Relaxed structures from a DFT study of MoO2Br2 adsorbed on Si-terminated hexagonal MoSi2(10-11)

They can include metastable forms and reference structures, such as a clean host or a free molecule. Learned potentials proposed many of the starting structures, and made any amorphous part.

A slab (Br2Mo19O2Si42), relaxed in rev-vdW-DF2 with the first 27 atoms held:
65
Lattice="10.3614 0 0 -1.1248 10.3002 0 0 0 22.5" pbc="T T F"
Si 4.466 0.665 6
Si 9.451 2.389 6.018
Si 7.545 4.098 6
Si 2.169 5.822 6.018
Si 0.262 7.532 6
Si 5.248 9.255 6.018
Si 1.502 1.751 6.596
Si 4.58 5.184 6.596
Si 7.659 8.617 6.596
Si 7.383 1.099 7.139
Mo 5.476 2.832 7.148
Si 0.1 4.532 7.139
Mo 8.555 6.265 7.148
Si 3.179 7.965 7.139
Mo 1.273 9.699 7.148
Mo 9.818 0.487 7.717
Mo 2.536 3.92 7.717
Mo 5.614 7.354 7.717
Si 3.408 1.566 8.296
Mo 8.417 3.292 8.287
Si 6.487 4.999 8.296
Mo 1.134 6.726 8.287
Si -0.796 8.433 8.296
Mo 4.213 10.159 8.287
Si 0.491 2.657 8.839
Si 3.57 6.09 8.839
Si 6.649 9.524 8.839
Si 1.389 0.369 9.369
Si 6.363 2.132 9.425
Si 4.461 3.797 9.383
Si 9.44 5.511 9.418
Si 7.544 7.232 9.375
Si 2.174 8.963 9.415
Si 8.756 1.465 10.056
Si 1.504 4.912 10.073
Si 4.574 8.338 10.072
Mo 2.381 2.552 10.492
Mo 5.425 5.966 10.473
Si 0.103 7.658 10.491
Si 4.24 0.787 10.568
Si 7.371 4.26 10.591
Mo 8.488 9.38 10.553
Mo 6.681 0.232 11.085
Mo 9.823 3.627 11.167
Mo 2.524 7.067 11.212
Mo 8.338 6.469 11.614
Mo 1.043 9.896 11.607
Mo 5.311 3.049 11.687
Si 0.253 1.252 11.829
Si 3.398 4.716 11.808
Si 6.405 8.12 11.812
Si 0.397 5.849 12.232
Si 7.758 2.506 12.345
Si 3.454 9.269 12.335
Si 8.573 0.197 12.679
Si -0.678 8.354 12.71
Si 1.482 3.509 12.845
Si 6.284 5.193 12.835
Si 4.589 6.868 12.843
Si 2.754 1.572 12.943
O 4.36 2.097 13.366
Mo 6.078 1.262 13.787
O 4.015 9.88 13.804
Br 7.072 9.968 14.91
Br 6.677 2.798 15.618

A slab (Br2Mo19O2Si42), relaxed in rev-vdW-DF2 with the first 27 atoms held:
65
Lattice="10.3614 0 0 -1.1248 10.3002 0 0 0 22.5" pbc="T T F"
Si 4.466 0.665 6
Si 9.451 2.389 6.018
Si 7.545 4.098 6
Si 2.169 5.822 6.018
Si 0.262 7.532 6
Si 5.248 9.255 6.018
Si 1.502 1.751 6.596
Si 4.58 5.184 6.596
Si 7.659 8.617 6.596
Si 7.383 1.099 7.139
Mo 5.476 2.832 7.148
Si 0.1 4.532 7.139
Mo 8.555 6.265 7.148
Si 3.179 7.965 7.139
Mo 1.273 9.699 7.148
Mo 9.818 0.487 7.717
Mo 2.536 3.92 7.717
Mo 5.614 7.354 7.717
Si 3.408 1.566 8.296
Mo 8.417 3.292 8.287
Si 6.487 4.999 8.296
Mo 1.134 6.726 8.287
Si -0.796 8.433 8.296
Mo 4.213 10.159 8.287
Si 0.491 2.657 8.839
Si 3.57 6.09 8.839
Si 6.649 9.524 8.839
Si 1.39 0.37 9.373
Si 6.366 2.096 9.423
Si 4.461 3.809 9.37
Si 9.45 5.566 9.432
Si 7.544 7.228 9.387
Si 2.163 8.968 9.423
Si 8.778 1.48 10.085
Si 1.477 4.905 10.105
Si 4.586 8.353 10.072
Mo 2.317 2.539 10.523
Mo 5.459 5.996 10.486
Mo 8.504 9.407 10.468
Si 4.274 0.829 10.558
Si 7.311 4.227 10.552
Si 0.077 7.705 10.582
Mo 9.705 3.679 11.15
Mo 6.735 0.203 11.201
Mo 2.54 7.063 11.16
Mo 5.218 3.035 11.589
Mo 1.066 9.9 11.605
Mo 8.389 6.504 11.673
Si 0.334 1.314 11.815
Si 6.467 8.157 11.796
Si 3.257 4.669 11.919
Si 3.473 9.325 12.236
Si 0.525 6.009 12.323
Si 7.612 2.428 12.391
Si 8.841 0.041 12.801
Si 4.556 6.92 12.835
Si 9.4 8.621 12.839
Si 3.347 1.616 12.865
Si 5.918 4.991 12.909
Si 1.842 3.351 13.308
O 7.519 5.43 13.306
Mo 9.39 4.618 13.608
O 0.488 3.456 14.248
Br 7.83 2.675 14.848
Br -0.634 6.36 15.426
